Relaxed structures from a DFT study of CH3CH2CH2 adsorbed on Si-terminated NbSi2(10-12)

They can include metastable forms and reference structures, such as a clean host or a free molecule. Learned potentials proposed many of the starting structures, and made any amorphous part.

A slab (C3H7Nb27Si60), relaxed in rev-vdW-DF2 with the first 45 atoms held:
97
Lattice="14.3393 0 0 -4.658 10.7008 0 0 0 25" pbc="T T F"
Si 10.837 1.617 6
Si 6.56 2.243 6.037
Si -0.275 5.184 6
Si 9.787 5.81 6.037
Si 2.952 8.751 6
Si -1.325 9.377 6.037
Si 13.782 0.504 6.487
Si 2.67 4.071 6.487
Si 5.897 7.638 6.487
Nb 8.364 0.541 6.881
Si 4.105 1.081 6.863
Nb 11.592 4.108 6.881
Si 7.332 4.648 6.863
Nb 0.479 7.674 6.881
Si 10.559 8.215 6.863
Nb 0.284 2.986 7.313
Nb 3.511 6.553 7.313
Nb 6.738 10.12 7.313
Nb 1.702 0.082 7.744
Nb 4.929 3.648 7.744
Nb 8.156 7.215 7.744
Si 9.119 3.031 7.763
Si -1.993 6.598 7.763
Si 1.234 10.165 7.763
Si 12.238 1.901 8.138
Si 1.126 5.468 8.138
Si 4.353 9.035 8.138
Si 6.803 2.023 8.588
Si 2.526 2.649 8.626
Si 10.03 5.59 8.588
Si 5.753 6.216 8.626
Si -1.082 9.157 8.588
Si 8.981 9.783 8.626
Si 9.748 0.911 9.076
Si -1.364 4.478 9.076
Si 1.863 8.045 9.076
Nb 4.331 0.947 9.47
Si 0.071 1.487 9.451
Nb 7.558 4.514 9.47
Si 3.298 5.054 9.451
Nb 10.785 8.081 9.47
Si 6.525 8.621 9.451
Nb 10.589 3.393 9.901
Nb -0.523 6.96 9.901
Nb 2.704 10.526 9.901
Nb 12.005 0.493 10.307
Si 5.085 3.426 10.33
Nb 0.894 4.06 10.309
Si 8.327 7.005 10.315
Nb 4.126 7.624 10.299
Si -2.8 10.562 10.319
Si 8.224 2.303 10.709
Si 11.448 5.87 10.71
Si 0.336 9.438 10.709
Si 2.729 2.431 11.243
Si 12.838 3.073 11.18
Si 1.719 6.64 11.183
Si 9.184 9.568 11.248
Si 4.946 10.2 11.171
Si 5.944 5.994 11.294
Si 5.708 1.335 11.705
Si -2.174 8.471 11.71
Si 8.905 4.899 11.773
Nb 0.313 1.385 12.033
Nb 3.525 4.953 12.031
Nb 6.757 8.532 12.023
Si 10.492 1.878 12.176
Si -0.647 5.469 12.211
Si 2.567 9.034 12.21
Nb 3.356 0.21 12.404
Nb 6.582 3.759 12.418
Nb 9.822 7.342 12.398
Nb 7.967 0.872 12.859
Si 1.152 3.796 12.948
Nb 11.195 4.45 12.865
Si 4.362 7.372 12.918
Nb 0.081 8.024 12.866
Si 12.288 0.219 12.952
Si 4.175 2.643 13.214
Si 7.446 6.308 13.228
Si -3.696 9.771 13.21
Si 12.81 2.593 13.576
Si 8.994 3.18 13.571
Si 1.682 6.158 13.579
Si -2.195 6.861 13.59
Si 4.945 9.751 13.572
Si 1.032 10.432 13.6
H 6.352 4.374 14.603
C 6.891 5.348 14.811
H 7.831 5.038 15.302
H 5.074 6.437 15.312
H 7.001 8.062 15.61
C 6.011 6.124 15.807
C 6.724 7.339 16.395
H 5.71 5.436 16.616
H 7.649 7.044 16.913
H 6.079 7.859 17.118

A slab (C3H7Nb27Si60), relaxed in rev-vdW-DF2 with the first 45 atoms held:
97
Lattice="14.3393 0 0 -4.658 10.7008 0 0 0 25" pbc="T T F"
Si 10.837 1.617 6
Si 6.56 2.243 6.037
Si -0.275 5.184 6
Si 9.787 5.81 6.037
Si 2.952 8.751 6
Si -1.325 9.377 6.037
Si 13.782 0.504 6.487
Si 2.67 4.071 6.487
Si 5.897 7.638 6.487
Nb 8.364 0.541 6.881
Si 4.105 1.081 6.863
Nb 11.592 4.108 6.881
Si 7.332 4.648 6.863
Nb 0.479 7.674 6.881
Si 10.559 8.215 6.863
Nb 0.284 2.986 7.313
Nb 3.511 6.553 7.313
Nb 6.738 10.12 7.313
Nb 1.702 0.082 7.744
Nb 4.929 3.648 7.744
Nb 8.156 7.215 7.744
Si 9.119 3.031 7.763
Si -1.993 6.598 7.763
Si 1.234 10.165 7.763
Si 12.238 1.901 8.138
Si 1.126 5.468 8.138
Si 4.353 9.035 8.138
Si 6.803 2.023 8.588
Si 2.526 2.649 8.626
Si 10.03 5.59 8.588
Si 5.753 6.216 8.626
Si -1.082 9.157 8.588
Si 8.981 9.783 8.626
Si 9.748 0.911 9.076
Si -1.364 4.478 9.076
Si 1.863 8.045 9.076
Nb 4.331 0.947 9.47
Si 0.071 1.487 9.451
Nb 7.558 4.514 9.47
Si 3.298 5.054 9.451
Nb 10.785 8.081 9.47
Si 6.525 8.621 9.451
Nb 10.589 3.393 9.901
Nb -0.523 6.96 9.901
Nb 2.704 10.526 9.901
Nb 12.004 0.491 10.311
Si 5.087 3.425 10.319
Nb 0.894 4.064 10.316
Si 8.308 6.989 10.319
Nb 4.119 7.626 10.307
Si -2.805 10.561 10.318
Si 8.217 2.305 10.712
Si 11.447 5.856 10.7
Si 0.333 9.445 10.716
Si 12.836 3.066 11.189
Si 1.723 6.631 11.157
Si 9.184 9.567 11.239
Si 4.952 10.197 11.178
Si 2.721 2.438 11.259
Si 5.954 5.997 11.255
Si 5.707 1.328 11.703
Si 8.93 4.893 11.709
Si -2.169 8.465 11.72
Nb 0.31 1.383 12.034
Nb 3.541 4.948 12.03
Nb 6.767 8.512 12.035
Si 10.456 1.886 12.213
Si -0.664 5.472 12.216
Si 2.56 9.031 12.191
Nb 3.347 0.211 12.398
Nb 6.579 3.77 12.406
Nb 9.795 7.347 12.406
Nb 11.184 4.426 12.844
Nb 7.957 0.87 12.859
Si 4.378 7.366 12.938
Nb 0.096 8.013 12.874
Si 12.275 0.201 12.953
Si 1.15 3.791 12.958
Si 4.209 2.637 13.201
Si 7.438 6.206 13.203
Si -3.724 9.795 13.211
Si 1.754 6.176 13.536
Si 12.758 2.546 13.579
Si 8.911 3.287 13.595
Si -2.268 6.794 13.584
Si 4.927 9.733 13.576
Si 1.024 10.45 13.606
H -0.364 8.103 14.961
C -1.327 7.51 15.105
H -1.991 8.281 15.533
H -0.459 5.587 15.625
C -0.999 6.408 16.128
H -1.944 5.973 16.492
H 0.791 7.341 16.946
C -0.172 6.937 17.298
H -0.703 7.744 17.825
H 0.043 6.14 18.024

A slab (C3H7Nb27Si60), relaxed in rev-vdW-DF2 with the first 45 atoms held:
97
Lattice="14.3393 0 0 -4.658 10.7008 0 0 0 25" pbc="T T F"
Si 10.837 1.617 6
Si 6.56 2.243 6.037
Si -0.275 5.184 6
Si 9.787 5.81 6.037
Si 2.952 8.751 6
Si -1.325 9.377 6.037
Si 13.782 0.504 6.487
Si 2.67 4.071 6.487
Si 5.897 7.638 6.487
Nb 8.364 0.541 6.881
Si 4.105 1.081 6.863
Nb 11.592 4.108 6.881
Si 7.332 4.648 6.863
Nb 0.479 7.674 6.881
Si 10.559 8.215 6.863
Nb 0.284 2.986 7.313
Nb 3.511 6.553 7.313
Nb 6.738 10.12 7.313
Nb 1.702 0.082 7.744
Nb 4.929 3.648 7.744
Nb 8.156 7.215 7.744
Si 9.119 3.031 7.763
Si -1.993 6.598 7.763
Si 1.234 10.165 7.763
Si 12.238 1.901 8.138
Si 1.126 5.468 8.138
Si 4.353 9.035 8.138
Si 6.803 2.023 8.588
Si 2.526 2.649 8.626
Si 10.03 5.59 8.588
Si 5.753 6.216 8.626
Si -1.082 9.157 8.588
Si 8.981 9.783 8.626
Si 9.748 0.911 9.076
Si -1.364 4.478 9.076
Si 1.863 8.045 9.076
Nb 4.331 0.947 9.47
Si 0.071 1.487 9.451
Nb 7.558 4.514 9.47
Si 3.298 5.054 9.451
Nb 10.785 8.081 9.47
Si 6.525 8.621 9.451
Nb 10.589 3.393 9.901
Nb -0.523 6.96 9.901
Nb 2.704 10.526 9.901
Nb 12.007 0.493 10.309
Si 5.1 3.438 10.315
Nb 0.899 4.057 10.297
Si 8.313 6.995 10.32
Nb 4.12 7.627 10.306
Si -2.8 10.56 10.33
Si 8.221 2.303 10.71
Si 11.448 5.87 10.708
Si 0.339 9.437 10.708
Si 12.832 3.072 11.183
Si 5.956 6 11.248
Si 1.719 6.632 11.171
Si 9.184 9.565 11.243
Si 4.954 10.207 11.18
Si 2.716 2.426 11.294
Si 8.938 4.903 11.709
Si -2.176 8.469 11.705
Si 5.679 1.332 11.772
Nb 0.298 1.386 12.031
Nb 3.529 4.964 12.026
Nb 6.768 8.519 12.033
Si 10.466 1.901 12.211
Si -0.661 5.468 12.209
Si 2.608 9.011 12.174
Nb 3.357 0.191 12.419
Nb 6.595 3.775 12.4
Nb 9.812 7.344 12.404
Si 12.266 0.228 12.948
Nb 7.968 0.883 12.865
Si 1.13 3.809 12.912
Nb 11.193 4.457 12.866
Nb 0.082 8.005 12.859
Si 4.403 7.354 12.951
Si 4.217 2.74 13.227
Si 7.418 6.205 13.209
Si -3.71 9.777 13.214
Si 12.795 2.592 13.58
Si 8.918 3.294 13.59
Si 1.724 6.186 13.573
Si -2.195 6.866 13.601
Si 4.926 9.727 13.576
Si 1.112 10.311 13.57
H 3.145 0.764 14.584
C 3.656 1.758 14.789
H 1.817 2.817 15.248
H 4.593 1.467 15.299
C 2.733 2.493 15.77
H 3.238 3.416 16.105
H 1.814 0.718 16.63
C 2.353 1.619 16.963
H 3.245 1.29 17.518
H 1.7 2.163 17.661

A slab (C3H7Nb27Si60), relaxed in rev-vdW-DF2 with the first 45 atoms held:
97
Lattice="14.3393 0 0 -4.658 10.7008 0 0 0 25" pbc="T T F"
Si 10.837 1.617 6
Si 6.56 2.243 6.037
Si -0.275 5.184 6
Si 9.787 5.81 6.037
Si 2.952 8.751 6
Si -1.325 9.377 6.037
Si 13.782 0.504 6.487
Si 2.67 4.071 6.487
Si 5.897 7.638 6.487
Nb 8.364 0.541 6.881
Si 4.105 1.081 6.863
Nb 11.592 4.108 6.881
Si 7.332 4.648 6.863
Nb 0.479 7.674 6.881
Si 10.559 8.215 6.863
Nb 0.284 2.986 7.313
Nb 3.511 6.553 7.313
Nb 6.738 10.12 7.313
Nb 1.702 0.082 7.744
Nb 4.929 3.648 7.744
Nb 8.156 7.215 7.744
Si 9.119 3.031 7.763
Si -1.993 6.598 7.763
Si 1.234 10.165 7.763
Si 12.238 1.901 8.138
Si 1.126 5.468 8.138
Si 4.353 9.035 8.138
Si 6.803 2.023 8.588
Si 2.526 2.649 8.626
Si 10.03 5.59 8.588
Si 5.753 6.216 8.626
Si -1.082 9.157 8.588
Si 8.981 9.783 8.626
Si 9.748 0.911 9.076
Si -1.364 4.478 9.076
Si 1.863 8.045 9.076
Nb 4.331 0.947 9.47
Si 0.071 1.487 9.451
Nb 7.558 4.514 9.47
Si 3.298 5.054 9.451
Nb 10.785 8.081 9.47
Si 6.525 8.621 9.451
Nb 10.589 3.393 9.901
Nb -0.523 6.96 9.901
Nb 2.704 10.526 9.901
Nb 12.007 0.497 10.316
Si 5.081 3.422 10.319
Nb 0.892 4.059 10.307
Si 8.307 6.994 10.318
Nb 4.119 7.625 10.311
Si -2.797 10.559 10.319
Si 8.22 2.29 10.7
Si 11.445 5.878 10.716
Si 0.332 9.439 10.712
Si 12.835 3.063 11.155
Si 5.957 6 11.24
Si 1.725 6.63 11.178
Si 4.951 10.2 11.189
Si 2.727 2.431 11.255
Si 9.175 9.572 11.259
Si 5.703 1.326 11.708
Si 8.944 4.899 11.72
Si -2.178 8.462 11.703
Nb 0.315 1.381 12.029
Nb 3.54 4.946 12.035
Nb 6.764 8.517 12.035
Si 10.449 1.905 12.218
Si -0.666 5.464 12.191
Si 2.571 9.02 12.212
Nb 3.352 0.203 12.405
Nb 6.568 3.78 12.404
Nb 9.802 7.345 12.398
Nb 7.956 0.859 12.843
Si 1.151 3.799 12.938
Nb 11.209 4.445 12.875
Nb 0.072 8.004 12.859
Si 12.264 0.224 12.958
Si 4.391 7.336 12.953
Si 4.212 2.639 13.203
Si 7.389 6.228 13.212
Si -3.676 9.77 13.201
Si 12.873 2.613 13.534
Si 8.843 3.229 13.582
Si 1.699 6.166 13.575
Si -2.202 6.881 13.605
Si 4.873 9.681 13.58
Si 1.025 10.421 13.595
H 10.748 4.533 14.955
C 9.793 3.931 15.109
H 10.613 1.976 15.6
H 9.13 4.696 15.551
C 10.128 2.818 16.123
H 8.153 1.885 16.185
H 10.872 3.206 16.84
C 8.896 2.319 16.874
H 8.406 3.139 17.421
H 9.169 1.541 17.6

A slab (C3H7Nb27Si60), relaxed in rev-vdW-DF2 with the first 45 atoms held:
97
Lattice="14.3393 0 0 -4.658 10.7008 0 0 0 25" pbc="T T F"
Si 10.837 1.617 6
Si 6.56 2.243 6.037
Si -0.275 5.184 6
Si 9.787 5.81 6.037
Si 2.952 8.751 6
Si -1.325 9.377 6.037
Si 13.782 0.504 6.487
Si 2.67 4.071 6.487
Si 5.897 7.638 6.487
Nb 8.364 0.541 6.881
Si 4.105 1.081 6.863
Nb 11.592 4.108 6.881
Si 7.332 4.648 6.863
Nb 0.479 7.674 6.881
Si 10.559 8.215 6.863
Nb 0.284 2.986 7.313
Nb 3.511 6.553 7.313
Nb 6.738 10.12 7.313
Nb 1.702 0.082 7.744
Nb 4.929 3.648 7.744
Nb 8.156 7.215 7.744
Si 9.119 3.031 7.763
Si -1.993 6.598 7.763
Si 1.234 10.165 7.763
Si 12.238 1.901 8.138
Si 1.126 5.468 8.138
Si 4.353 9.035 8.138
Si 6.803 2.023 8.588
Si 2.526 2.649 8.626
Si 10.03 5.59 8.588
Si 5.753 6.216 8.626
Si -1.082 9.157 8.588
Si 8.981 9.783 8.626
Si 9.748 0.911 9.076
Si -1.364 4.478 9.076
Si 1.863 8.045 9.076
Nb 4.331 0.947 9.47
Si 0.071 1.487 9.451
Nb 7.558 4.514 9.47
Si 3.298 5.054 9.451
Nb 10.785 8.081 9.47
Si 6.525 8.621 9.451
Nb 10.589 3.393 9.901
Nb -0.523 6.96 9.901
Nb 2.704 10.526 9.901
Nb 12.005 0.494 10.306
Si 5.079 3.423 10.313
Nb 0.893 4.06 10.309
Si 8.327 7.016 10.316
Nb 4.126 7.624 10.304
Si -2.797 10.563 10.32
Si 8.232 2.297 10.703
Si 11.445 5.868 10.711
Si 0.338 9.436 10.708
Si 12.832 3.073 11.182
Si 1.726 6.635 11.182
Si 9.185 9.573 11.246
Si 4.945 10.199 11.166
Si 2.726 2.433 11.261
Si 5.945 6.008 11.327
Si 5.706 1.318 11.702
Si -2.168 8.467 11.707
Si 8.906 4.905 11.778
Nb 0.31 1.389 12.033
Nb 3.54 4.949 12.038
Nb 6.77 8.541 12.014
Si 10.472 1.901 12.199
Si -0.65 5.47 12.209
Si 2.575 9.033 12.211
Nb 3.358 0.205 12.405
Nb 6.583 3.739 12.358
Nb 9.824 7.348 12.395
Nb 7.967 0.879 12.857
Si 1.141 3.796 12.947
Nb 11.189 4.455 12.87
Si 4.384 7.382 12.934
Nb 0.086 8.02 12.863
Si 12.274 0.226 12.95
Si 4.217 2.643 13.206
Si -3.681 9.785 13.193
Si 7.45 6.3 13.274
Si 12.803 2.594 13.577
Si 8.938 3.231 13.592
Si 1.687 6.152 13.578
Si -2.192 6.861 13.59
Si 4.978 9.783 13.566
Si 1.034 10.427 13.6
C 7.035 5.935 15.123
H 6.014 5.518 15.161
H 9.101 7.851 15.302
H 7.717 5.14 15.475
H 6.583 8.011 15.595
C 7.158 7.173 16.028
C 8.603 7.598 16.256
H 9.187 6.79 16.725
H 8.668 8.489 16.898
H 6.681 6.946 16.997
